Relaxed structures: P-31m InSiTe3(0001) on P-3m1 TiS2(0001)

3 cells of InSiTe3(0001) on 13 of TiS2(0001), with [10-10] along [7-5-20]; the film is strained by +0.3% and +0.3% in the plane and +0.0% along its normal. The learned potential PET-MAD placed the film on the substrate, for up to three pairs of terminations. DFT then relaxed up to 6 Å on each side of the interface, with the rest of the substrate held and the rest of the film rigid, and the same atoms of each slab alone.

The interface (24 In, 104 S, 24 Si, 72 Te and 52 Ti atoms), relaxed in r2SCAN+rVV10:
276
Lattice="-3.4122 11.8201 0 -8.5304 -8.8651 0 0 0 64" pbc="T T F"
S -8.532 -4.931 7.727
S -5.12 -4.931 7.727
S -10.238 -1.976 7.727
S -6.826 -1.976 7.727
S -3.414 -1.976 7.727
S -8.532 0.979 7.727
S -5.12 0.979 7.727
S -1.708 0.979 7.727
S -10.238 3.934 7.727
S -6.826 3.934 7.727
S -3.414 3.934 7.727
S -5.12 6.889 7.727
S -3.414 9.844 7.727
Ti -6.829 -5.923 9.138
Ti -8.535 -2.968 9.138
Ti -5.123 -2.968 9.138
Ti -10.242 -0.013 9.138
Ti -6.829 -0.013 9.138
Ti -3.417 -0.013 9.138
Ti -8.535 2.942 9.138
Ti -5.123 2.942 9.138
Ti -1.711 2.942 9.138
Ti -6.829 5.897 9.138
Ti -3.417 5.897 9.138
Ti -5.123 8.852 9.138
Ti -3.417 11.807 9.138
S -8.532 -6.9 10.543
S -6.826 -3.945 10.543
S -8.532 -0.99 10.543
S -5.12 -0.99 10.543
S -1.708 -0.99 10.543
S -10.238 1.965 10.543
S -6.826 1.965 10.543
S -3.414 1.965 10.543
S -8.532 4.92 10.543
S -5.12 4.92 10.543
S -1.708 4.92 10.543
S -6.826 7.875 10.543
S -3.414 7.875 10.543
S -8.53 -4.925 13.453
S -5.118 -4.925 13.453
S -10.236 -1.97 13.453
S -6.824 -1.97 13.453
S -3.412 -1.97 13.453
S -8.53 0.985 13.453
S -5.118 0.985 13.453
S -1.706 0.985 13.453
S -10.236 3.94 13.453
S -6.824 3.94 13.453
S -3.412 3.94 13.453
S -5.118 6.895 13.453
S -3.412 9.85 13.453
Ti -6.824 -5.91 14.859
Ti -8.53 -2.955 14.859
Ti -5.118 -2.955 14.859
Ti -10.236 0 14.859
Ti -6.824 0 14.859
Ti -3.412 0 14.859
Ti 0 0 14.859
Ti -8.53 2.955 14.859
Ti -5.118 2.955 14.859
Ti -1.706 2.955 14.859
Ti -6.824 5.91 14.859
Ti -3.412 5.91 14.859
Ti -5.118 8.865 14.859
S -8.53 -6.895 16.266
S -6.824 -3.94 16.266
S -8.53 -0.985 16.266
S -5.118 -0.985 16.266
S -1.706 -0.985 16.266
S -10.236 1.97 16.266
S -6.824 1.97 16.266
S -3.412 1.97 16.266
S -8.53 4.925 16.266
S -5.118 4.925 16.266
S -1.706 4.925 16.266
S -6.824 7.88 16.266
S -3.412 7.88 16.266
S -8.53 -4.925 19.177
S -5.118 -4.925 19.177
S -10.236 -1.97 19.177
S -6.824 -1.97 19.177
S -3.412 -1.97 19.177
S -8.53 0.985 19.177
S -5.118 0.985 19.177
S -1.706 0.985 19.177
S -10.236 3.94 19.177
S -6.824 3.94 19.177
S -3.412 3.94 19.177
S -5.118 6.895 19.177
S -3.412 9.85 19.177
Ti -6.824 -5.91 20.583
Ti -8.53 -2.955 20.583
Ti -5.118 -2.955 20.583
Ti -10.236 0 20.583
Ti -6.824 0 20.583
Ti -3.412 0 20.583
Ti 0 0 20.583
Ti -8.53 2.955 20.583
Ti -5.118 2.955 20.583
Ti -1.706 2.955 20.583
Ti -6.824 5.91 20.583
Ti -3.412 5.91 20.583
Ti -5.118 8.865 20.583
S -8.53 -6.895 21.99
S -6.824 -3.94 21.99
S -8.53 -0.985 21.99
S -5.118 -0.985 21.99
S -1.706 -0.985 21.99
S -10.236 1.97 21.99
S -6.824 1.97 21.99
S -3.412 1.97 21.99
S -8.53 4.925 21.99
S -5.118 4.925 21.99
S -1.706 4.925 21.99
S -6.824 7.88 21.99
S -3.412 7.88 21.99
S -8.524 -4.93 24.913
S -5.119 -4.931 24.909
S -10.243 -1.975 24.904
S -6.825 -1.986 24.872
S -3.397 -1.975 24.886
S -8.548 0.989 24.872
S -5.113 0.997 24.853
S -1.688 1.001 24.897
S -10.247 3.951 24.912
S -6.835 3.959 24.889
S -3.404 3.956 24.898
S -5.118 6.9 24.914
S -3.414 9.856 24.91
Ti -6.823 0.001 26.245
Ti -6.821 -5.904 26.334
Ti -8.527 -2.957 26.297
Ti -5.113 -2.944 26.284
Ti -10.233 -0.004 26.294
Ti -3.41 0.013 26.26
Ti -11.938 2.958 26.322
Ti -8.534 2.954 26.285
Ti -5.127 2.96 26.267
Ti -1.709 2.961 26.314
Ti -6.828 5.918 26.314
Ti -3.417 5.911 26.312
Ti -5.113 8.873 26.312
S -8.535 -6.89 27.741
S -6.809 -3.923 27.713
S -8.508 -0.981 27.678
S -5.118 -0.965 27.654
S -1.719 -0.967 27.705
S -10.226 1.961 27.71
S -6.824 1.957 27.659
S -3.431 1.973 27.68
S -8.527 4.913 27.722
S -5.126 4.915 27.711
S -1.7 4.93 27.721
S -6.824 7.895 27.718
S -3.404 7.883 27.725
Te -10.431 3.454 31.049
Te -4.772 9.408 31.048
Te -8.208 -4.377 31.053
Te -5.341 -1.511 31.069
Te -9.387 -0.467 31.054
Te -2.534 1.453 31.066
Te -6.463 2.531 31.067
Te -3.611 5.404 31.051
Te -7.67 6.41 31.051
Si -8.761 -6.715 31.785
Si -7.064 0.187 31.766
Si -5.352 7.072 31.771
In -5.936 -3.767 32.946
In -9.913 -2.769 32.939
In -3.069 -0.819 32.946
In -11.039 1.176 32.936
In -4.203 3.134 32.944
In -8.195 4.133 32.944
Si -8.765 -6.715 34.097
Si -7.061 0.184 34.081
Si -5.353 7.075 34.086
Te -6.458 -6.041 34.837
Te -3.672 -3.08 34.828
Te -7.648 -2.145 34.826
Te -0.801 -0.184 34.836
Te -4.751 0.842 34.825
Te -8.787 1.854 34.827
Te -1.966 3.816 34.834
Te -5.926 4.746 34.83
Te -3.048 7.747 34.828
Te -8.194 -4.381 38.248
Te -6.487 2.514 38.248
Te -4.781 9.409 38.248
Te -5.323 -1.478 38.256
Te -9.365 -0.485 38.252
Te -2.541 1.485 38.252
Te -10.441 3.448 38.256
Te -3.617 5.418 38.256
Te -7.659 6.41 38.252
Si -8.765 -6.712 38.992
Si -7.059 0.183 38.992
Si -5.353 7.078 38.992
In -5.926 -3.758 40.143
In -11.044 1.167 40.143
In -4.22 3.137 40.143
In -9.899 -2.771 40.151
In -3.075 -0.801 40.151
In -8.193 4.124 40.151
Si -8.769 -6.713 41.306
Si -7.063 0.182 41.306
Si -5.357 7.077 41.306
Te -6.462 -6.043 42.043
Te -3.673 -3.073 42.038
Te -7.633 -2.151 42.045
Te -0.809 -0.181 42.045
Te -4.756 0.852 42.043
Te -8.792 1.852 42.038
Te -1.967 3.822 42.038
Te -5.927 4.744 42.045
Te -3.05 7.747 42.043
Te -8.194 -4.381 45.453
Te -5.323 -1.478 45.462
Te -9.365 -0.485 45.457
Te -2.541 1.485 45.457
Te -6.487 2.514 45.453
Te -10.441 3.448 45.462
Te -3.617 5.418 45.462
Te -7.659 6.41 45.457
Te -4.781 9.409 45.453
Si -8.765 -6.712 46.198
Si -7.059 0.183 46.198
Si -5.353 7.078 46.198
In -5.926 -3.758 47.348
In -11.044 1.167 47.348
In -4.22 3.137 47.348
In -9.899 -2.771 47.356
In -3.075 -0.801 47.356
In -8.193 4.124 47.356
Si -8.769 -6.713 48.511
Si -7.063 0.182 48.511
Si -5.357 7.077 48.511
Te -6.462 -6.043 49.249
Te -3.673 -3.073 49.243
Te -7.633 -2.151 49.25
Te -0.809 -0.181 49.25
Te -4.756 0.852 49.249
Te -8.792 1.852 49.243
Te -1.967 3.822 49.243
Te -5.927 4.744 49.25
Te -3.05 7.747 49.249
Te -8.194 -4.381 52.659
Te -5.323 -1.478 52.667
Te -9.365 -0.485 52.662
Te -2.541 1.485 52.662
Te -6.487 2.514 52.659
Te -10.441 3.448 52.667
Te -3.617 5.418 52.667
Te -7.659 6.41 52.662
Te -4.781 9.409 52.659
Si -8.765 -6.712 53.401
Si -7.059 0.184 53.401
Si -5.353 7.079 53.401
In -5.924 -3.754 54.539
In -11.043 1.171 54.539
In -4.218 3.141 54.539
In -9.901 -2.769 54.553
In -3.076 -0.799 54.553
In -8.195 4.126 54.553
Si -8.762 -6.71 55.701
Si -7.056 0.185 55.701
Si -5.35 7.08 55.701
Te -6.452 -6.042 56.433
Te -3.672 -3.076 56.429
Te -7.629 -2.152 56.432
Te -0.804 -0.182 56.432
Te -4.746 0.853 56.433
Te -8.79 1.849 56.429
Te -1.966 3.819 56.429
Te -5.922 4.743 56.432
Te -3.04 7.749 56.433

The strained slab of P-31m InSiTe3(0001) alone (24 In, 24 Si and 72 Te atoms), relaxed in r2SCAN+rVV10:
120
Lattice="-3.4122 11.8201 0 -8.5304 -8.8651 0 0 0 38.4" pbc="T T F"
Te -8.186 -4.383 6.537
Te -5.326 -1.486 6.538
Te -9.363 -0.488 6.537
Te -2.539 1.482 6.537
Te -6.48 2.513 6.537
Te -10.444 3.439 6.538
Te -3.62 5.409 6.538
Te -7.657 6.407 6.537
Te -4.774 9.408 6.537
Si -8.762 -6.714 7.271
Si -7.056 0.181 7.271
Si -5.35 7.076 7.271
In -5.919 -3.759 8.416
In -9.898 -2.773 8.418
In -3.074 -0.803 8.418
In -11.037 1.166 8.416
In -4.213 3.136 8.416
In -8.192 4.122 8.418
Si -8.762 -6.713 9.582
Si -7.056 0.182 9.582
Si -5.35 7.077 9.582
Te -6.451 -6.045 10.306
Te -3.671 -3.075 10.306
Te -7.631 -2.154 10.308
Te -0.807 -0.184 10.308
Te -4.745 0.85 10.306
Te -8.79 1.85 10.306
Te -1.965 3.82 10.306
Te -5.925 4.742 10.308
Te -3.039 7.745 10.306
Te -8.191 -4.386 13.644
Te -9.362 -0.49 13.648
Te -2.538 1.48 13.648
Te -6.485 2.509 13.644
Te -7.656 6.405 13.648
Te -4.779 9.404 13.644
Te -5.32 -1.482 13.652
Te -10.438 3.443 13.652
Te -3.614 5.413 13.652
Si -8.762 -6.717 14.388
Si -7.056 0.178 14.388
Si -5.35 7.073 14.388
In -5.923 -3.763 15.539
In -9.896 -2.776 15.546
In -3.072 -0.806 15.546
In -11.041 1.162 15.539
In -4.217 3.132 15.539
In -8.19 4.119 15.546
Si -8.766 -6.718 16.702
Si -7.06 0.177 16.702
Si -5.354 7.072 16.702
Te -6.46 -6.048 17.439
Te -3.671 -3.078 17.434
Te -7.63 -2.156 17.441
Te -0.806 -0.186 17.441
Te -4.753 0.847 17.439
Te -8.789 1.848 17.434
Te -1.964 3.818 17.434
Te -5.924 4.739 17.441
Te -3.047 7.742 17.439
Te -8.191 -4.386 20.849
Te -6.485 2.509 20.849
Te -4.779 9.404 20.849
Te -5.32 -1.482 20.857
Te -9.362 -0.49 20.853
Te -2.538 1.48 20.853
Te -10.438 3.443 20.857
Te -3.614 5.413 20.857
Te -7.656 6.405 20.853
Si -8.762 -6.717 21.594
Si -7.056 0.178 21.594
Si -5.35 7.073 21.594
In -5.923 -3.763 22.744
In -11.041 1.162 22.744
In -4.217 3.132 22.744
In -9.896 -2.776 22.752
In -3.072 -0.806 22.752
In -8.19 4.119 22.752
Si -8.766 -6.718 23.907
Si -7.06 0.177 23.907
Si -5.354 7.072 23.907
Te -6.46 -6.048 24.645
Te -3.671 -3.078 24.639
Te -7.63 -2.156 24.646
Te -0.806 -0.186 24.646
Te -4.753 0.847 24.645
Te -8.789 1.848 24.639
Te -1.964 3.818 24.639
Te -5.924 4.739 24.646
Te -3.047 7.742 24.645
Te -8.191 -4.386 28.055
Te -5.32 -1.482 28.063
Te -9.362 -0.49 28.058
Te -2.538 1.48 28.058
Te -6.485 2.509 28.055
Te -10.438 3.443 28.063
Te -3.614 5.413 28.063
Te -7.656 6.405 28.058
Te -4.779 9.404 28.055
Si -8.763 -6.716 28.797
Si -7.057 0.179 28.797
Si -5.351 7.074 28.797
In -5.922 -3.759 29.935
In -9.898 -2.774 29.949
In -3.074 -0.804 29.949
In -11.04 1.166 29.935
In -4.215 3.136 29.935
In -8.192 4.121 29.949
Si -8.759 -6.715 31.096
Si -7.053 0.18 31.096
Si -5.347 7.075 31.096
Te -6.449 -6.046 31.829
Te -3.669 -3.081 31.825
Te -7.626 -2.156 31.828
Te -0.801 -0.186 31.828
Te -4.743 0.849 31.829
Te -8.788 1.844 31.825
Te -1.963 3.814 31.825
Te -5.92 4.739 31.828
Te -3.037 7.744 31.829
